Relaxed structures from a DFT study of the reaction SiHCl3(g) + H* → SiHCl2* + HCl(g) (exchange with a surface group; the two bonds swap partners) at a surface Ge atom on H-covered Ge(110)

They can include metastable forms and reference structures, such as a clean host or a free molecule. Learned potentials proposed many of the starting structures, and made any amorphous part.

A slab (Cl3Ge60H25Si), relaxed in r2SCAN+rVV10 with the first 24 atoms held:
89
Lattice="12.0007 0 0 0 11.3144 0 0 0 27.5" pbc="T T F"
H 0 0.889 6
H 4 0.889 6
H 8.001 0.889 6
H 2 3.354 6
H 6 3.354 6
H 10.001 3.354 6
H 0 6.546 6
H 4 6.546 6
H 8.001 6.546 6
H 2 9.011 6
H 6 9.011 6
H 10.001 9.011 6
Ge 0 0 7.257
Ge 4 0 7.257
Ge 8.001 0 7.257
Ge 2 4.243 7.257
Ge 6 4.243 7.257
Ge 10.001 4.243 7.257
Ge 0 5.657 7.257
Ge 4 5.657 7.257
Ge 8.001 5.657 7.257
Ge 2 9.9 7.257
Ge 6 9.9 7.257
Ge 10.001 9.9 7.257
Ge -0.001 1.415 9.236
Ge 4 1.415 9.237
Ge 8 1.415 9.237
Ge 1.999 2.827 9.236
Ge 6 2.827 9.235
Ge 10 2.827 9.237
Ge -0.001 7.073 9.236
Ge 4 7.074 9.234
Ge 8 7.073 9.236
Ge 2 8.486 9.237
Ge 6 8.486 9.237
Ge 10 8.485 9.237
Ge 0 0.001 11.229
Ge 3.999 0.002 11.231
Ge 8 0.001 11.229
Ge 1.999 4.242 11.227
Ge 6 4.242 11.226
Ge 10 4.242 11.229
Ge -0.001 5.658 11.228
Ge 4 5.656 11.221
Ge 8 5.658 11.228
Ge 2 9.9 11.23
Ge 5.999 9.9 11.23
Ge 10 9.9 11.228
Ge 0 1.415 13.223
Ge 4 1.417 13.225
Ge 7.999 1.415 13.223
Ge 1.999 2.832 13.224
Ge 6.001 2.831 13.222
Ge 10 2.829 13.224
Ge -0.001 7.072 13.221
Ge 4 7.065 13.214
Ge 7.999 7.072 13.222
Ge 2.002 8.483 13.222
Ge 5.997 8.483 13.222
Ge 10 8.486 13.221
Ge 1.995 4.26 15.199
Ge 6.003 4.259 15.196
Ge 10 4.261 15.195
Ge 4 5.637 15.186
Ge 8 5.646 15.195
Ge 11.999 5.647 15.196
Ge 2.001 9.911 15.195
Ge 5.998 9.912 15.195
Ge 10 9.915 15.193
Ge 0.002 11.297 15.194
Ge 3.999 11.299 15.196
Ge 7.998 11.297 15.194
H 0.003 0.878 16.448
H 7.997 0.878 16.448
H 1.987 3.355 16.444
H 6.013 3.352 16.44
H 10 3.365 16.449
H 8.001 6.545 16.447
H 11.993 6.548 16.446
H 4.002 6.565 16.412
H 2.002 9.013 16.448
H 5.997 9.014 16.448
H 10.001 9.019 16.447
H 4 0.882 16.451
Cl 4.02 4.042 18.863
Cl 2.284 6.867 18.931
Cl 5.613 6.949 18.972
Si 3.964 5.937 19.592
H 3.947 5.893 21.057

A slab (Cl3Ge60H25Si), relaxed in r2SCAN+rVV10 with the first 24 atoms held:
89
Lattice="12.0007 0 0 0 11.3144 0 0 0 27.5" pbc="T T F"
H 0 0.889 6
H 4 0.889 6
H 8.001 0.889 6
H 2 3.354 6
H 6 3.354 6
H 10.001 3.354 6
H 0 6.546 6
H 4 6.546 6
H 8.001 6.546 6
H 2 9.011 6
H 6 9.011 6
H 10.001 9.011 6
Ge 0 0 7.257
Ge 4 0 7.257
Ge 8.001 0 7.257
Ge 2 4.243 7.257
Ge 6 4.243 7.257
Ge 10.001 4.243 7.257
Ge 0 5.657 7.257
Ge 4 5.657 7.257
Ge 8.001 5.657 7.257
Ge 2 9.9 7.257
Ge 6 9.9 7.257
Ge 10.001 9.9 7.257
Ge 0 1.416 9.236
Ge 4 1.416 9.237
Ge 8.001 1.416 9.236
Ge 2 2.827 9.236
Ge 6 2.827 9.237
Ge 10.001 2.827 9.236
Ge 0 7.072 9.237
Ge 4 7.072 9.237
Ge 8.001 7.072 9.237
Ge 2 8.485 9.236
Ge 6 8.483 9.231
Ge 10.001 8.485 9.237
Ge 0 0.003 11.229
Ge 4.001 0.002 11.23
Ge 8.001 0.003 11.229
Ge 2.001 4.239 11.23
Ge 6 4.24 11.232
Ge 10 4.241 11.228
Ge 0 5.656 11.229
Ge 4 5.656 11.228
Ge 8.001 5.655 11.228
Ge 2 9.901 11.226
Ge 6.001 9.902 11.215
Ge 10.001 9.901 11.229
Ge 0 1.417 13.223
Ge 4.002 1.408 13.232
Ge 7.999 1.415 13.226
Ge 2.003 2.827 13.227
Ge 5.999 2.83 13.232
Ge 9.999 2.83 13.223
Ge 4.002 7.074 13.218
Ge 8 7.072 13.218
Ge 11.999 7.071 13.221
Ge 1.999 8.484 13.215
Ge 6.002 8.486 13.2
Ge 10 8.486 13.222
Ge 2.003 4.264 15.196
Ge 6.001 4.266 15.204
Ge 9.999 4.262 15.194
Ge 0 5.644 15.194
Ge 8.001 5.65 15.195
Ge 4.001 5.652 15.197
Ge 1.993 9.91 15.188
Ge 6.008 9.907 15.171
Ge 10 9.913 15.197
Ge 4.001 11.284 15.204
Ge 8.001 11.297 15.198
Ge 11.998 11.3 15.194
H 0.003 0.878 16.45
H 9.997 3.366 16.448
H -0.001 6.541 16.446
H 3.996 6.557 16.446
H 8.008 6.552 16.444
H 1.975 9.003 16.434
H 6.033 8.959 16.385
H 10.001 9.016 16.449
H 4.006 0.861 16.46
H 7.991 0.876 16.453
H 2.005 3.37 16.451
H 6 3.371 16.458
H 3.963 9.058 17.981
Cl 6.153 7.504 19.024
Cl 6.011 10.826 18.968
Si 4.916 9.116 19.094
Cl 3.896 9.1 20.85

A slab (Cl3Ge60H25Si), relaxed in r2SCAN+rVV10 with the first 24 atoms held:
89
Lattice="12.0007 0 0 0 11.3144 0 0 0 27.5" pbc="T T F"
H 0 0.889 6
H 4 0.889 6
H 8.001 0.889 6
H 2 3.354 6
H 6 3.354 6
H 10.001 3.354 6
H 0 6.546 6
H 4 6.546 6
H 8.001 6.546 6
H 2 9.011 6
H 6 9.011 6
H 10.001 9.011 6
Ge 0 0 7.257
Ge 4 0 7.257
Ge 8.001 0 7.257
Ge 2 4.243 7.257
Ge 6 4.243 7.257
Ge 10.001 4.243 7.257
Ge 0 5.657 7.257
Ge 4 5.657 7.257
Ge 8.001 5.657 7.257
Ge 2 9.9 7.257
Ge 6 9.9 7.257
Ge 10.001 9.9 7.257
Ge -0.001 1.416 9.237
Ge 4.001 1.416 9.236
Ge 8 1.415 9.236
Ge 2 2.827 9.236
Ge 6.001 2.827 9.236
Ge 10 2.827 9.236
Ge -0.001 7.073 9.235
Ge 4 7.073 9.236
Ge 8.001 7.072 9.237
Ge 2 8.484 9.234
Ge 6 8.485 9.237
Ge 10 8.485 9.237
Ge 0 0.003 11.231
Ge 4 0.003 11.229
Ge 8 0.002 11.229
Ge 1.999 4.241 11.228
Ge 6.001 4.241 11.228
Ge 10 4.24 11.229
Ge -0.001 5.656 11.224
Ge 4 5.655 11.225
Ge 8.001 5.657 11.229
Ge 2 9.901 11.222
Ge 6 9.901 11.229
Ge 10 9.9 11.229
Ge 0.001 1.413 13.229
Ge 3.998 1.419 13.222
Ge 8 1.415 13.224
Ge 1.998 2.834 13.227
Ge 6 2.83 13.223
Ge 10.001 2.828 13.225
Ge -0.001 7.069 13.215
Ge 4 7.07 13.216
Ge 8 7.071 13.223
Ge 1.999 8.482 13.208
Ge 6 8.484 13.22
Ge 10.001 8.485 13.221
Ge 1.997 4.266 15.201
Ge 5.999 4.261 15.195
Ge 10 4.261 15.196
Ge 4 5.647 15.192
Ge 7.999 5.644 15.197
Ge 11.997 5.649 15.192
Ge 2.004 9.91 15.176
Ge 6 9.914 15.192
Ge 10 9.91 15.196
Ge 0.002 11.291 15.2
Ge 4 11.298 15.19
Ge 8.001 11.297 15.194
H 3.991 0.873 16.449
H 8 0.877 16.449
H 1.999 3.359 16.446
H 5.996 3.364 16.448
H 7.996 6.541 16.45
H 4.011 6.558 16.435
H 11.984 6.561 16.432
H 2.015 8.996 16.415
H 5.996 9.018 16.447
H 9.995 9.011 16.447
H 0.011 0.867 16.457
H 10.003 3.366 16.45
H 3.148 8.202 18.522
Cl 1.947 5.614 18.865
Cl 0.317 8.501 18.959
Si 2.093 7.586 19.333
Cl 2.547 7.781 21.301

A slab (Cl2Ge60H24Si), relaxed in r2SCAN+rVV10 with the first 24 atoms held:
87
Lattice="12.0007 0 0 0 11.3144 0 0 0 27.5" pbc="T T F"
H 0 0.889 6
H 4 0.889 6
H 8.001 0.889 6
H 2 3.354 6
H 6 3.354 6
H 10.001 3.354 6
H 0 6.546 6
H 4 6.546 6
H 8.001 6.546 6
H 2 9.011 6
H 6 9.011 6
H 10.001 9.011 6
Ge 0 0 7.257
Ge 4 0 7.257
Ge 8.001 0 7.257
Ge 2 4.243 7.257
Ge 6 4.243 7.257
Ge 10.001 4.243 7.257
Ge 0 5.657 7.257
Ge 4 5.657 7.257
Ge 8.001 5.657 7.257
Ge 2 9.9 7.257
Ge 6 9.9 7.257
Ge 10.001 9.9 7.257
Ge 0.001 1.415 9.237
Ge 4 1.415 9.236
Ge 7.998 1.416 9.236
Ge 2.002 2.828 9.232
Ge 5.998 2.831 9.238
Ge 10 2.827 9.236
Ge 0.001 7.076 9.233
Ge 7.999 7.072 9.235
Ge 2.002 8.484 9.237
Ge 5.999 8.482 9.232
Ge 9.999 8.482 9.233
Ge 4 7.069 9.251
Ge 2 4.248 11.217
Ge 6 4.248 11.23
Ge 10.005 4.25 11.222
Ge 0.002 5.665 11.224
Ge 8.001 5.662 11.23
Ge 2.002 9.895 11.23
Ge 5.997 9.892 11.222
Ge 9.996 9.893 11.225
Ge 4.002 11.311 11.225
Ge 7.998 11.311 11.224
Ge 11.996 11.305 11.224
Ge 4 5.665 11.265
Ge 4.002 1.411 13.214
Ge 8.009 1.427 13.204
Ge 11.993 1.406 13.211
Ge 1.993 2.808 13.18
Ge 6.001 2.827 13.212
Ge 10.005 2.837 13.21
Ge 7.999 7.071 13.228
Ge 11.998 7.073 13.223
Ge 1.993 8.493 13.237
Ge 6.007 8.495 13.227
Ge 9.999 8.487 13.225
Ge 3.998 7.086 13.282
Ge 8.022 0.016 15.177
Ge 1.982 4.211 15.153
Ge 6.007 4.232 15.201
Ge 9.994 4.255 15.19
Ge 0 5.627 15.181
Ge 7.993 5.64 15.199
Ge 2.007 9.933 15.201
Ge 10.005 9.924 15.192
Ge 6.029 9.951 15.173
Ge 0.002 11.309 15.197
Ge 4.012 11.31 15.196
Ge 3.992 5.607 15.254
H 4.012 0.901 16.442
H 8.02 0.911 16.43
H 11.994 0.9 16.443
H 1.947 3.294 16.387
H 6.03 3.323 16.442
H 10 3.353 16.438
H 0.013 6.519 16.437
H 9.99 9.033 16.448
H 6.074 9.055 16.414
H 7.991 6.533 16.453
H 2.007 9.032 16.453
Si 3.658 6.318 17.51
H 2.313 6.888 17.74
Cl 5.006 7.612 18.359
Cl 3.761 4.572 18.599
